Relaxed point defects in ZnAlAsS (Pmn21)

Each is one defect in a periodic cell, named by the atoms that it adds and removes. Nearby atoms may have rearranged, and its site needn't be the most stable one. Unless it was free, the lattice is the bulk crystal's, which may come from another functional.

One S vacancy (Al12As12S11Zn12, charge +2), relaxed in r2SCAN:
47
Lattice="0 7.7962 -5.5271 0 7.7962 5.5271 11.8028 0 0" pbc="T T T"
As 1.961 8.764 -4.213
As 5.902 8.828 -4.194
As 9.844 8.76 -4.211
Zn 2.457 10.708 -2.997
Zn 9.347 10.706 -2.998
Al 5.901 6.796 -2.862
Al 2.022 6.786 -2.793
Al 9.78 6.781 -2.793
Zn 5.9 10.708 -2.695
As -0.001 6.711 -1.458
As 3.968 6.789 -1.415
As 7.833 6.788 -1.415
S 0.001 2.952 -1.325
S 3.932 2.966 -1.32
S 7.874 2.962 -1.319
S 3.973 10.772 -1.289
S 7.831 10.768 -1.29
Al 0.001 1.025 -0.098
Al 3.954 1.01 -0.096
Al 7.852 1.007 -0.094
Al 3.966 8.796 -0.08
Al 7.837 8.795 -0.08
Zn 3.971 4.894 0.048
Zn 7.831 4.891 0.046
Zn 0 4.829 0.078
Zn 3.96 12.714 0.089
Zn 7.841 12.71 0.088
Al 0.001 8.368 0.22
Zn 0.001 13.11 0.382
S 5.901 4.83 1.443
S 1.981 4.865 1.418
S 9.82 4.863 1.419
As 2.014 8.838 1.361
As 5.901 8.828 1.355
As 9.79 8.836 1.361
S 1.989 12.634 1.471
S 5.901 12.63 1.457
S 9.815 12.631 1.469
Al 2.019 6.781 2.719
Al 5.901 6.784 2.669
Al 9.782 6.779 2.718
Zn 1.968 10.714 2.878
Zn 5.904 10.709 2.851
Zn 9.837 10.712 2.878
As 3.964 6.775 4.111
As 7.837 6.772 4.111
As 11.801 6.783 4.062

One S vacancy (Al12As12S11Zn12, charge -2), loosely relaxed in r2SCAN:
47
Lattice="0 7.7962 -5.5271 0 7.7962 5.5271 11.8028 0 0" pbc="T T T"
As 1.983 8.809 -4.162
As 5.91 8.816 -4.193
As 9.893 8.963 -4.054
Al 1.969 6.703 -2.899
Al 5.894 6.805 -2.802
Al 9.886 6.824 -2.84
Zn 5.815 10.702 -2.685
Zn 9.987 10.916 -2.417
Zn 1.619 10.203 -2.13
As 0.042 6.768 -1.422
As 3.918 6.774 -1.398
As 7.887 6.844 -1.435
S 0.014 2.938 -1.317
S 3.971 2.963 -1.289
S 7.916 2.975 -1.315
S 3.925 10.711 -1.277
S 7.733 10.81 -1.326
Zn 11.074 12.245 -0.703
Al 0.277 9.014 -0.347
Al 3.929 1.001 -0.064
Al 7.912 8.885 -0.085
Al 0.012 0.991 -0.039
Al 7.944 1.062 -0.001
Zn 7.885 4.943 0.047
Al 3.963 8.797 -0.013
Zn 0.049 4.892 0.09
Zn 3.846 4.893 0.144
Zn 3.906 12.644 0.11
Zn 7.855 12.737 0.056
As 10.008 8.929 1.146
S 9.822 4.92 1.393
As 2.005 8.752 1.404
As 5.962 8.806 1.365
S 1.982 12.574 1.424
S 9.797 12.683 1.433
S 5.906 4.86 1.451
S 5.913 12.66 1.469
S 1.924 4.729 1.553
Al 9.923 6.907 2.575
Al 1.955 6.707 2.716
Al 5.939 6.794 2.735
Zn 2.005 10.704 2.819
Zn 5.933 10.709 2.85
Zn 9.883 10.722 2.766
As 11.783 6.75 4.124
As 3.954 6.753 4.124
As 7.96 6.87 4.085

One S vacancy (Al12As12S11Zn12, charge -1, atomic moments summing to 0.5 μB), relaxed in r2SCAN:
47
Lattice="0 7.7962 -5.5271 0 7.7962 5.5271 11.8028 0 0" pbc="T T T"
As 5.904 8.811 -4.166
As 1.967 8.793 -4.147
As 9.882 8.93 -4.064
Al 1.961 6.692 -2.885
Al 5.897 6.782 -2.797
Al 9.878 6.795 -2.849
Zn 5.865 10.712 -2.68
Zn 10.002 10.858 -2.444
Zn 1.696 10.444 -2.33
As 0.031 6.795 -1.418
As 3.913 6.761 -1.4
As 7.893 6.804 -1.424
S 0.009 2.937 -1.305
S 3.951 2.963 -1.298
S 7.908 2.969 -1.308
S 3.923 10.731 -1.289
S 7.818 10.802 -1.313
Zn 11.305 12.222 -0.578
Al 0.186 9.039 -0.337
Al 7.908 8.855 -0.083
Al -0.001 0.982 -0.034
Al 3.931 1.019 -0.049
Al 7.918 1.059 0.001
Al 3.959 8.8 -0.04
Zn 0.036 4.896 0.1
Zn 3.874 4.878 0.137
Zn 7.878 4.912 0.078
Zn 3.896 12.672 0.097
Zn 7.853 12.736 0.068
As 9.975 8.905 1.185
As 1.976 8.797 1.347
S 9.84 4.875 1.446
As 5.947 8.814 1.351
S 1.939 12.58 1.391
S 9.824 12.651 1.409
S 5.902 4.862 1.472
S 5.9 12.649 1.454
S 1.921 4.716 1.571
Al 9.902 6.881 2.6
Al 1.94 6.739 2.691
Al 5.925 6.813 2.736
Zn 1.986 10.72 2.814
Zn 5.928 10.709 2.847
Zn 9.871 10.714 2.786
As 11.783 6.732 4.116
As 3.927 6.786 4.113
As 7.943 6.863 4.096

One S vacancy (Al12As12S11Zn12, charge -3, atomic moments summing to 0.4 μB), loosely relaxed in r2SCAN:
47
Lattice="0 7.7962 -5.5271 0 7.7962 5.5271 11.8028 0 0" pbc="T T T"
As 5.908 8.813 -4.194
As 1.967 8.871 -4.135
As 9.872 8.915 -4.101
Al 1.952 6.754 -2.879
Al 9.894 6.784 -2.867
Al 5.905 6.804 -2.793
Zn 5.862 10.703 -2.682
Zn 10.075 10.603 -2.193
Zn 1.627 10.435 -2.108
As 0.024 6.778 -1.411
As 3.919 6.804 -1.403
As 7.901 6.826 -1.428
S 0.014 2.95 -1.311
S 3.954 2.967 -1.301
S 7.901 2.978 -1.304
S 3.982 10.743 -1.277
S 7.747 10.779 -1.291
Zn 11.431 12.113 -0.773
Al 0.075 9.144 -0.53
Al 0.012 0.984 -0.058
Al 3.902 1.015 -0.049
Al 7.932 1.037 -0.03
Al 3.921 8.828 -0.017
Al 7.895 8.858 -0.048
Zn 0.024 4.901 0.1
Zn 3.845 4.908 0.119
Zn 7.935 4.937 0.087
Zn 3.904 12.684 0.091
Zn 7.898 12.708 0.073
As 9.965 8.881 1.207
As 1.892 8.813 1.293
S 5.9 4.858 1.443
As 5.919 8.804 1.374
S 2.004 12.625 1.439
S 9.83 12.651 1.417
S 1.941 4.775 1.539
S 9.847 4.847 1.462
S 5.917 12.665 1.469
Al 9.912 6.85 2.609
Al 1.92 6.786 2.666
Al 5.918 6.788 2.734
Zn 1.979 10.706 2.783
Zn 9.875 10.713 2.776
Zn 5.928 10.713 2.854
As 11.794 6.733 4.13
As 3.919 6.794 4.098
As 7.929 6.83 4.088

One As vacancy (Al12As11S12Zn12, charge +3), relaxed in r2SCAN:
47
Lattice="0 7.7962 -5.5271 0 7.7962 5.5271 11.8028 0 0" pbc="T T T"
As 2.025 8.796 -4.18
As 5.9 8.802 -4.188
As 9.775 8.793 -4.18
Al 1.977 6.779 -2.81
Al 5.9 6.78 -2.836
Al 9.823 6.776 -2.811
Zn 2.03 10.695 -2.654
Zn 5.902 10.693 -2.712
Zn 9.772 10.693 -2.654
As 11.801 6.799 -1.457
As 3.936 6.782 -1.416
As 7.863 6.782 -1.417
S 3.962 2.979 -1.324
S 7.838 2.977 -1.324
S 11.801 3.011 -1.346
S 3.956 10.745 -1.321
S 7.847 10.745 -1.321
S -0.001 10.774 -1.344
Al 3.971 1.057 -0.095
Al 7.829 1.054 -0.095
Al 0 8.786 -0.119
Al 3.96 8.808 -0.08
Al 7.841 8.808 -0.079
Zn 11.797 4.964 0.049
Zn 3.981 4.883 0.053
Zn 7.818 4.881 0.05
Zn 3.973 12.623 0.065
Zn 7.828 12.622 0.065
Al 11.802 1.48 0.275
Zn -0.001 12.173 0.459
As 1.938 8.873 1.332
As 9.864 8.872 1.333
S 1.947 4.811 1.434
S 9.848 4.809 1.434
As 5.9 8.796 1.361
S 5.9 12.633 1.438
S 5.901 4.832 1.459
S 1.996 12.632 1.453
S 9.804 12.628 1.452
Al 2.411 6.793 2.358
Al 9.387 6.793 2.357
Al 5.898 6.771 2.706
Zn 5.9 10.709 2.805
Zn 2.038 10.714 2.89
Zn 9.763 10.713 2.892
As 3.922 6.772 4.163
As 7.874 6.77 4.161

One As vacancy (Al12As11S12Zn12, charge -3), loosely relaxed in r2SCAN:
47
Lattice="0 7.7962 -5.5271 0 7.7962 5.5271 11.8028 0 0" pbc="T T T"
As 1.85 8.743 -4.323
As 9.948 8.741 -4.319
As 5.898 8.822 -4.121
Al 1.944 6.775 -2.878
Al 9.855 6.771 -2.876
Al 5.9 6.779 -2.777
Zn 1.889 10.635 -2.794
Zn 9.92 10.634 -2.795
Zn 5.906 10.704 -2.611
As 3.902 6.792 -1.404
As 7.898 6.791 -1.402
As 11.801 6.774 -1.4
S 3.922 2.948 -1.28
S 7.875 2.951 -1.275
S 11.796 3.005 -1.313
S 0.005 10.695 -1.331
S 3.896 10.734 -1.296
S 7.912 10.73 -1.288
Zn 11.793 13.176 -1.119
Al 3.928 0.981 -0.027
Al 7.87 0.987 -0.02
Al 0.002 8.796 -0.019
Al 3.876 8.799 -0.009
Al 7.929 8.795 -0.005
Zn 3.842 4.895 0.119
Zn 7.957 4.897 0.125
Zn 11.8 4.889 0.14
Zn 3.902 12.698 0.118
Zn 7.898 12.707 0.114
As 5.901 8.826 1.349
S 1.96 12.658 1.415
S 9.838 12.656 1.415
S 5.9 4.833 1.459
S 1.949 4.892 1.532
S 9.853 4.893 1.536
As 1.937 8.73 1.46
As 9.87 8.726 1.464
S 5.898 12.623 1.498
Al 5.897 6.788 2.695
Zn 1.904 10.759 2.782
Zn 9.886 10.758 2.783
Zn 5.9 10.692 2.905
Al 1.706 6.855 3.217
Al 10.094 6.865 3.23
As 3.982 6.775 4.127
As 7.812 6.792 4.129
Al 11.797 8.49 4.88

One As vacancy (Al12As11S12Zn12, charge -1), relaxed in r2SCAN:
47
Lattice="0 7.7962 -5.5271 0 7.7962 5.5271 11.8028 0 0" pbc="T T T"
As 1.749 8.616 -4.45
As 9.784 8.875 -4.162
As 5.812 8.826 -4.143
Al 1.904 6.728 -2.896
Al 9.807 6.81 -2.852
Zn 1.85 10.491 -2.874
Al 5.878 6.787 -2.794
Zn 9.87 10.797 -2.687
Zn 5.845 10.695 -2.617
As 3.869 6.771 -1.432
As 7.862 6.805 -1.386
As 11.775 6.787 -1.417
S 3.907 2.912 -1.325
S 7.89 3.028 -1.256
S 11.73 2.999 -1.314
S 0.048 10.715 -1.332
S 3.816 10.651 -1.294
S 7.852 10.791 -1.296
Zn 0.77 12.968 -0.728
Al 11.458 0.831 -0.428
Al 3.876 0.944 -0.087
Al 7.856 8.841 -0.051
Al 7.8 1.066 -0.011
Zn 3.951 4.856 0.044
Al 3.838 8.73 0.03
Al 11.795 8.798 -0.022
Zn 11.772 4.913 0.122
Zn 3.987 12.626 0.097
Zn 7.904 12.743 0.118
Zn 7.982 4.965 0.195
S 1.999 4.713 1.398
As 5.877 8.825 1.356
As 9.818 8.897 1.369
S 1.98 12.571 1.4
S 9.886 12.758 1.36
S 5.924 4.827 1.465
As 1.869 8.6 1.533
S 5.922 12.621 1.495
S 9.959 5.08 1.686
Al 5.968 6.787 2.686
Zn 9.844 10.877 2.749
Zn 1.882 10.644 2.835
Al 1.903 6.461 2.934
Zn 5.927 10.696 2.899
Al 10.082 7.172 3.103
As 4.03 6.711 4.111
As 7.889 6.853 4.152

One As vacancy (Al12As11S12Zn12, charge -2, atomic moments summing to 0.4 μB), loosely relaxed in r2SCAN:
47
Lattice="0 7.7962 -5.5271 0 7.7962 5.5271 11.8028 0 0" pbc="T T T"
As 1.787 8.673 -4.397
As 9.823 8.84 -4.183
As 5.835 8.822 -4.143
Al 1.907 6.734 -2.906
Al 5.885 6.783 -2.79
Al 9.818 6.79 -2.848
Zn 1.871 10.544 -2.824
Zn 9.882 10.744 -2.7
Zn 5.886 10.689 -2.607
As 3.876 6.776 -1.433
As 7.87 6.794 -1.382
As 11.787 6.793 -1.409
S 3.914 2.925 -1.33
S 7.885 2.989 -1.263
S 11.759 3.026 -1.313
S 0.034 10.726 -1.328
S 3.855 10.681 -1.303
S 7.883 10.755 -1.26
Zn 0.247 13.199 -1.016
Al 11.551 0.842 -0.445
Al 3.885 0.961 -0.081
Al 7.826 1.028 -0.011
Al 3.872 8.757 0.004
Al 7.924 8.801 0.004
Al 11.8 8.812 -0.022
Zn 3.946 4.861 0.053
Zn 11.775 4.913 0.126
Zn 3.902 12.649 0.107
Zn 7.885 12.735 0.128
Zn 7.994 4.929 0.172
S 1.897 12.628 1.347
S 2.011 4.768 1.421
As 5.902 8.812 1.356
S 9.842 12.704 1.408
S 5.932 4.822 1.47
As 1.916 8.675 1.482
As 9.88 8.76 1.466
S 5.885 12.623 1.492
S 9.922 4.986 1.62
Al 5.97 6.78 2.703
Zn 1.876 10.725 2.78
Zn 9.855 10.802 2.764
Al 1.89 6.579 2.931
Zn 5.926 10.692 2.891
Al 10.214 6.982 3.292
As 4.022 6.726 4.113
As 7.897 6.824 4.147

One As vacancy (Al12As11S12Zn12, charge -4, atomic moments summing to 0.4 μB), loosely relaxed in r2SCAN:
47
Lattice="0 7.7962 -5.5271 0 7.7962 5.5271 11.8028 0 0" pbc="T T T"
As 1.855 8.747 -4.289
As 9.944 8.751 -4.284
As 5.901 8.806 -4.159
Al 1.954 6.775 -2.862
Al 9.85 6.778 -2.859
Al 5.898 6.785 -2.783
Zn 1.885 10.647 -2.781
Zn 9.925 10.649 -2.777
Zn 5.899 10.702 -2.647
As 0.002 6.774 -1.394
As 3.914 6.788 -1.391
As 7.884 6.789 -1.394
S 3.934 2.934 -1.278
S 7.867 2.939 -1.279
S 11.799 2.943 -1.292
S 0.008 10.749 -1.325
S 3.911 10.75 -1.307
S 7.889 10.751 -1.306
Zn 11.787 13.317 -0.824
Al 0.002 8.839 -0.054
Al 3.903 0.95 -0.042
Al 7.898 0.96 -0.04
Al 3.883 8.817 -0.019
Al 7.921 8.818 -0.022
Zn 3.845 4.882 0.128
Zn 7.956 4.888 0.131
Zn 11.798 4.85 0.112
Zn 3.892 12.738 0.094
Zn 7.905 12.745 0.089
As 5.903 8.811 1.35
As 1.942 8.752 1.414
As 9.861 8.756 1.411
S 5.901 4.838 1.457
S 1.94 4.873 1.511
S 9.858 4.879 1.518
S 2.001 12.641 1.465
S 5.899 12.639 1.483
S 9.799 12.644 1.464
Al 5.897 6.785 2.748
Zn 1.9 10.726 2.809
Zn 9.896 10.729 2.809
Zn 5.9 10.689 2.881
Al 1.504 6.853 3.136
Al 10.292 6.865 3.141
As 3.881 6.78 4.062
As 7.912 6.797 4.062
Al 11.798 8.335 4.942

One Zn vacancy (Al12As12S12Zn11, charge -2), relaxed in r2SCAN:
47
Lattice="0 7.7962 -5.5271 0 7.7962 5.5271 11.8028 0 0" pbc="T T T"
As 1.953 8.814 -4.185
As 5.904 8.83 -4.185
As 9.855 8.815 -4.186
Al 1.879 6.799 -2.797
Al 5.903 6.798 -2.828
Al 9.927 6.801 -2.797
Zn 5.897 10.723 -2.685
Zn 1.967 10.756 -2.736
Zn 9.826 10.755 -2.733
As 3.926 6.787 -1.439
As 7.879 6.788 -1.439
S 0.003 2.99 -1.313
S 3.932 2.963 -1.328
S 7.881 2.963 -1.324
As 0 6.614 -1.322
S 0.001 10.738 -1.324
S 3.941 10.754 -1.304
S 7.859 10.754 -1.305
Al 3.921 1.034 -0.057
Al 7.887 1.033 -0.057
Al 0.003 1.07 -0.127
Al 0.002 8.722 -0.149
Al 3.925 8.798 -0.065
Al 7.88 8.798 -0.066
Zn 3.892 4.908 0.107
Zn 7.913 4.908 0.107
Zn 0.002 12.679 0.051
Zn 3.914 12.701 0.074
Zn 7.891 12.701 0.075
As 1.957 8.801 1.329
As 5.904 8.807 1.343
As 9.849 8.8 1.327
S 1.966 12.638 1.445
S 5.903 12.639 1.447
S 9.84 12.64 1.442
S 2.016 4.843 1.456
S 9.79 4.841 1.457
S 5.903 4.856 1.45
Al 1.969 6.74 2.661
Al 9.836 6.739 2.661
Al 5.903 6.787 2.715
Zn 1.884 10.681 2.846
Zn 5.91 10.696 2.849
Zn 9.932 10.68 2.84
As 0 6.788 4.097
As 3.928 6.808 4.114
As 7.877 6.808 4.114

One Al vacancy (Al11As12S12Zn12, charge -3), relaxed in r2SCAN:
47
Lattice="0 7.7962 -5.5271 0 7.7962 5.5271 11.8028 0 0" pbc="T T T"
As 1.739 8.784 -4.341
As 10.062 8.791 -4.341
As 5.901 8.799 -4.201
Al 1.958 6.885 -2.892
Al 9.843 6.89 -2.894
Al 5.899 6.801 -2.808
Zn 1.963 10.555 -2.77
Zn 9.832 10.559 -2.766
Zn 5.901 10.666 -2.677
As 3.917 6.776 -1.416
As 7.883 6.78 -1.418
As 11.801 6.806 -1.424
S 3.925 2.938 -1.299
S 7.871 2.942 -1.302
S 11.798 2.966 -1.308
S 0 10.747 -1.315
S 3.937 10.74 -1.3
S 7.861 10.745 -1.297
Al -0.001 8.818 -0.067
Al 3.828 0.993 0.025
Al 7.974 1 0.024
Zn 11.801 4.846 -0.012
Al 3.916 8.797 -0.049
Al 7.883 8.8 -0.049
Zn 11.801 12.764 -0.033
Zn 3.902 4.871 0.079
Zn 7.9 4.875 0.078
Zn 3.906 12.701 0.077
Zn 7.892 12.708 0.077
S 1.965 4.82 1.449
As 1.964 8.811 1.367
As 5.899 8.807 1.354
As 9.836 8.815 1.366
S 9.826 12.658 1.449
S 5.902 4.832 1.464
S 9.833 4.821 1.452
S 5.899 12.636 1.471
S 1.974 12.654 1.451
Al 1.861 6.749 2.74
Al 5.9 6.78 2.729
Al 9.939 6.753 2.74
Zn 1.851 10.73 2.874
Zn 5.896 10.688 2.885
Zn 9.943 10.734 2.872
As 3.914 6.792 4.102
As 7.885 6.797 4.101
As 11.801 6.966 4.212

One Al vacancy (Al11As12S12Zn12, charge -2, atomic moments summing to 0.5 μB), loosely relaxed in r2SCAN:
47
Lattice="0 7.7962 -5.5271 0 7.7962 5.5271 11.8028 0 0" pbc="T T T"
As 1.853 8.762 -4.286
As 9.992 8.782 -4.299
As 5.895 8.807 -4.195
Al 1.93 6.798 -2.871
Al 9.836 6.841 -2.883
Al 5.9 6.787 -2.827
Zn 1.916 10.633 -2.76
Zn 9.837 10.606 -2.759
Zn 5.898 10.684 -2.681
As 3.916 6.794 -1.434
As 7.871 6.785 -1.42
As 11.783 6.796 -1.42
S 0.008 2.949 -1.266
S 3.929 2.959 -1.318
S 7.881 2.954 -1.303
S 3.912 10.735 -1.329
S 7.862 10.747 -1.31
S 11.792 10.744 -1.315
Al 3.882 0.999 -0.071
Al 3.91 8.805 -0.053
Al 7.886 8.805 -0.054
Al 11.8 8.81 -0.063
Al 7.945 1.005 -0.029
Zn 11.793 4.845 0.001
Zn 11.794 12.738 -0.011
Zn 3.904 4.889 0.074
Zn 7.904 4.888 0.084
Zn 3.904 12.686 0.071
Zn 7.895 12.696 0.081
As 5.899 8.817 1.341
As 1.958 8.818 1.366
As 9.84 8.82 1.368
S 1.965 12.618 1.441
S 1.957 4.846 1.453
S 5.9 4.836 1.452
S 9.842 4.851 1.47
S 5.896 12.628 1.452
S 9.832 12.631 1.457
Al 1.883 6.779 2.749
Al 5.908 6.784 2.701
Al 9.929 6.79 2.764
Zn 1.841 10.717 2.888
Zn 5.91 10.694 2.871
Zn 9.964 10.717 2.894
As 3.932 6.772 4.088
As 7.877 6.787 4.101
As 0.02 6.955 4.253

One interstitial S atom (Al12As12S13Zn12, charge -2), loosely relaxed in r2SCAN:
49
Lattice="0 7.7962 -5.5271 0 7.7962 5.5271 11.8028 0 0" pbc="T T T"
As 5.827 8.926 -4.268
As 2.003 8.859 -4.196
As 9.873 8.881 -4.167
Al 5.762 6.849 -3.073
Al 9.807 6.814 -2.911
Al 1.903 6.834 -2.836
Zn 1.99 10.747 -2.7
Zn 5.928 10.676 -2.621
Zn 9.868 10.644 -2.54
As 7.709 6.857 -1.779
As 3.906 6.811 -1.49
S 7.879 2.946 -1.37
S 3.886 2.989 -1.398
As 11.736 6.8 -1.412
S 0.065 3.006 -1.311
S 7.879 10.669 -1.256
S 3.929 10.758 -1.299
S 0.122 10.708 -1.212
Zn 7.38 4.917 -0.298
Al 3.917 1.029 -0.178
Al 3.949 8.809 -0.079
Al 0.032 1.071 -0.045
Al 7.877 1.055 -0.002
Zn 3.844 4.903 0
Al 0.043 8.8 0.009
Zn 0.031 12.722 0.034
Zn 3.906 12.742 0.014
Zn 0.08 4.91 0.087
Al 7.936 8.502 0.066
Zn 7.866 12.634 0.052
S 8.178 6.397 1.183
As 5.878 8.845 1.327
S 5.639 4.695 1.421
As 2.02 8.762 1.358
As 9.952 8.92 1.437
S 5.852 12.612 1.387
S 1.971 12.678 1.442
S 9.87 12.663 1.413
S 2.046 4.882 1.454
S 10.554 4.691 1.887
Al 6.221 6.711 2.508
Al 9.868 6.73 2.69
Al 2.049 6.782 2.767
Zn 1.951 10.708 2.758
Zn 5.873 10.709 2.797
Zn 9.922 10.809 2.845
As 4.107 6.794 4.024
As 0.06 6.868 4.152
As 7.94 6.827 4.273

One interstitial S atom (Al12As12S13Zn12, charge -1, atomic moments summing to 0.6 μB), relaxed in r2SCAN:
49
Lattice="0 7.7962 -5.5271 0 7.7962 5.5271 11.8028 0 0" pbc="T T T"
As 2 8.813 -4.206
As 5.898 8.847 -4.224
As 9.882 8.83 -4.181
Al 5.823 6.814 -2.934
Al 9.901 6.793 -2.882
Al 1.964 6.802 -2.833
Zn 2.003 10.704 -2.714
Zn 5.915 10.638 -2.615
Zn 9.94 10.644 -2.588
As 7.837 6.907 -1.645
S 7.882 2.949 -1.368
As 0.009 6.782 -1.398
As 3.932 6.799 -1.427
S 0.087 2.976 -1.315
S 3.902 2.975 -1.339
S 0.113 10.733 -1.27
S 7.907 10.741 -1.296
S 3.923 10.756 -1.308
Al 0.032 1.017 -0.083
Al 3.949 1.006 -0.122
Zn 7.497 4.769 -0.072
Al 3.93 8.833 -0.066
Al 7.904 1.024 -0.044
Zn 3.829 4.88 0.043
Al 0.056 8.819 -0.036
Al 7.904 8.761 0.04
Zn 0.039 12.713 0.038
Zn 3.946 12.724 0.027
Zn 7.893 12.684 0.046
Zn 0.098 4.872 0.101
S 7.973 6.593 1.113
As 5.836 8.932 1.347
As 2.004 8.77 1.359
As 9.962 8.947 1.392
S 1.993 12.657 1.432
S 5.904 12.654 1.413
S 9.875 12.66 1.42
S 5.625 4.665 1.479
S 2.001 4.856 1.482
S 10.211 4.658 1.595
Al 6.049 6.765 2.518
Al 9.861 6.731 2.568
Al 2.018 6.782 2.752
Zn 1.985 10.698 2.777
Zn 5.848 10.767 2.831
Zn 9.956 10.802 2.855
As 4.052 6.793 4.046
As 0.01 6.808 4.091
As 7.927 6.811 4.147

One interstitial As atom (Al12As13S12Zn12, charge +1), relaxed in r2SCAN:
49
Lattice="0 7.7962 -5.5271 0 7.7962 5.5271 11.8028 0 0" pbc="T T T"
As 1.971 8.842 -4.153
As 5.732 8.799 -3.866
As 10.006 8.793 -3.867
Al 1.968 6.818 -2.79
Al 5.909 6.705 -2.669
Al 9.83 6.7 -2.669
Zn 1.968 10.715 -2.634
Zn 5.791 10.797 -2.489
Zn 9.953 10.795 -2.493
S 7.867 3.299 -1.877
As 0.036 6.777 -1.35
S 3.95 2.981 -1.299
S 11.785 2.978 -1.296
As 7.869 6.7 -1.269
As 3.9 6.779 -1.35
S 0.079 10.814 -1.193
S 3.856 10.812 -1.193
S 7.872 10.805 -1.231
Al 3.948 1.042 -0.054
Al 11.79 1.038 -0.053
Al 7.869 8.82 -0.054
Al 0.04 8.818 -0.04
Al 3.895 8.818 -0.037
Zn 0.064 4.885 0.122
Zn 3.87 4.889 0.122
Zn 0.087 12.782 0.101
Zn 3.842 12.783 0.095
Zn 7.867 4.663 0.173
Zn 7.865 12.729 0.167
As 7.873 1.944 1.03
As 5.883 8.798 1.328
As 9.856 8.799 1.325
As 1.967 8.835 1.395
S 5.831 12.738 1.387
S 9.901 12.734 1.386
S 1.965 4.842 1.526
S 5.821 4.781 1.458
S 9.919 4.781 1.461
S 1.968 12.668 1.523
Al 5.845 6.742 2.624
Al 9.891 6.745 2.625
Al 1.968 6.822 2.724
Zn 5.727 10.785 2.653
Zn 10.009 10.782 2.654
Zn 1.966 10.71 2.884
As 7.867 6.656 3.96
As 3.943 6.835 4.113
As 11.795 6.832 4.113
Al 7.861 8.979 4.375

One interstitial As atom (Al12As13S12Zn12, charge +3), loosely relaxed in r2SCAN:
49
Lattice="0 7.7962 -5.5271 0 7.7962 5.5271 11.8028 0 0" pbc="T T T"
As 5.891 8.828 -4.172
As 9.848 8.821 -4.174
As 1.967 8.849 -4.127
Al 1.966 6.78 -2.859
Al 5.837 6.803 -2.839
Al 9.902 6.797 -2.837
Zn 5.814 10.727 -2.717
Zn 9.925 10.723 -2.724
Zn 1.966 10.711 -2.627
As 7.868 6.864 -1.456
S 7.87 10.967 -1.467
As 0.025 6.73 -1.423
As 3.91 6.735 -1.426
S 3.953 2.948 -1.33
S 11.798 2.941 -1.328
S 7.874 2.981 -1.317
S 11.788 10.744 -1.271
S 3.947 10.752 -1.271
Al 7.876 9.085 -0.338
Al 0.062 8.747 -0.139
Al 3.872 8.751 -0.14
Al 0.03 1.052 -0.02
Al 3.906 1.061 -0.017
Al 7.869 1.096 -0.004
Zn 7.867 4.831 0.035
Zn 0.062 4.851 0.065
Zn 3.882 4.86 0.064
Zn 0.031 12.637 0.135
Zn 3.908 12.642 0.14
Zn 7.877 12.697 0.126
As 5.916 8.862 1.344
S 5.852 4.873 1.448
S 9.884 4.863 1.439
As 7.858 7.176 1.379
As 1.964 8.803 1.371
As 9.825 8.853 1.351
S 5.923 12.646 1.446
S 9.827 12.642 1.447
S 1.975 4.811 1.471
S 1.968 12.601 1.485
Al 1.97 6.76 2.676
Al 5.71 6.71 2.869
Al 10.028 6.702 2.855
Zn 1.974 10.698 2.863
Zn 5.92 10.779 2.895
Zn 9.83 10.772 2.895
As 7.872 6.855 4.131
As 0.112 6.781 4.227
As 3.819 6.788 4.235

One interstitial As atom (Al12As13S12Zn12, charge -1), loosely relaxed in r2SCAN:
49
Lattice="0 7.7962 -5.5271 0 7.7962 5.5271 11.8028 0 0" pbc="T T T"
As 9.781 8.807 -4.161
As 1.952 8.876 -4.195
As 5.812 8.877 -4.171
Al 9.785 6.735 -2.906
Al 1.941 6.811 -2.928
Al 5.839 6.805 -2.914
Zn 1.839 10.753 -2.699
Zn 5.798 10.695 -2.609
Zn 9.615 10.534 -2.494
As 11.786 6.813 -1.558
As 3.894 6.771 -1.498
As 7.797 6.779 -1.526
S 3.901 2.949 -1.386
S 7.787 2.867 -1.443
S 11.797 2.872 -1.424
S 3.826 10.724 -1.276
S 11.709 10.672 -1.246
S 7.665 10.634 -1.114
Zn 0.393 4.872 -0.275
Zn 7.701 4.827 -0.184
Al 3.89 1.043 -0.094
Al 3.858 8.744 -0.092
Al 11.767 1.038 -0.016
Al 7.788 1.059 -0.004
Zn 4.057 4.894 -0.006
Al 7.771 8.664 0.014
Al 11.74 8.722 -0.046
Zn 11.741 12.647 0.065
Zn 3.853 12.66 0.085
Zn 7.777 12.675 0.092
As 1.913 8.709 1.33
S 2.251 4.837 1.417
As 5.788 8.679 1.356
As 9.775 8.666 1.358
S 1.904 12.602 1.442
S 5.808 12.604 1.449
S 9.771 12.563 1.433
S 5.844 4.813 1.488
S 11.178 4.825 1.668
As 8.96 4.676 1.776
Al 1.9 6.709 2.715
Al 5.845 6.725 2.782
Al 9.772 6.682 2.786
Zn 1.944 10.628 2.76
Zn 5.832 10.62 2.75
Zn 9.799 10.607 2.769
As 3.858 6.772 4.159
As 7.784 6.841 4.237
As 11.761 6.809 4.202

One interstitial As atom (Al12As13S12Zn12, charge -3), loosely relaxed in r2SCAN:
49
Lattice="0 7.7962 -5.5271 0 7.7962 5.5271 11.8028 0 0" pbc="T T T"
As 1.962 8.916 -4.298
As 5.883 8.916 -4.078
As 9.88 8.975 -4.093
Al 1.995 6.893 -3.016
Al 9.822 6.846 -2.883
Al 5.936 6.797 -2.843
Zn 5.912 10.918 -2.677
Zn 9.698 11 -2.674
Zn 1.937 10.685 -2.639
As 3.89 6.846 -1.562
As 0.078 6.886 -1.613
S 0.062 2.893 -1.462
S 3.917 2.928 -1.413
S 7.909 2.932 -1.379
As 7.895 6.746 -1.431
S 11.763 10.734 -1.259
S 3.914 10.714 -1.234
S 7.817 10.556 -0.879
Zn 0.371 4.935 -0.3
Zn 3.583 4.939 -0.175
Al 3.989 1.042 -0.07
Al 11.747 1.014 -0.112
Al 11.752 8.75 -0.062
Zn 8.302 4.837 -0.026
Al 3.983 8.74 -0.036
Al 7.882 1.158 0.102
Zn 0.016 12.679 0.102
Zn 3.919 12.682 0.096
Zn 7.867 12.674 0.118
Al 7.865 8.621 0.153
S 10.443 4.905 1.049
As 1.966 8.686 1.294
S 5.115 4.89 1.395
S 1.888 4.81 1.492
As 5.867 8.587 1.487
As 9.874 8.558 1.461
S 1.973 12.615 1.463
S 5.866 12.611 1.503
S 9.868 12.617 1.496
As 7.79 4.658 2.259
Al 9.651 6.383 2.71
Zn 2.003 10.585 2.736
Al 6.01 6.466 2.773
Al 1.957 6.72 2.76
Zn 5.936 10.616 2.793
Zn 9.833 10.584 2.754
As 11.724 6.731 4.113
As 3.959 6.782 4.167
As 7.859 6.948 4.383
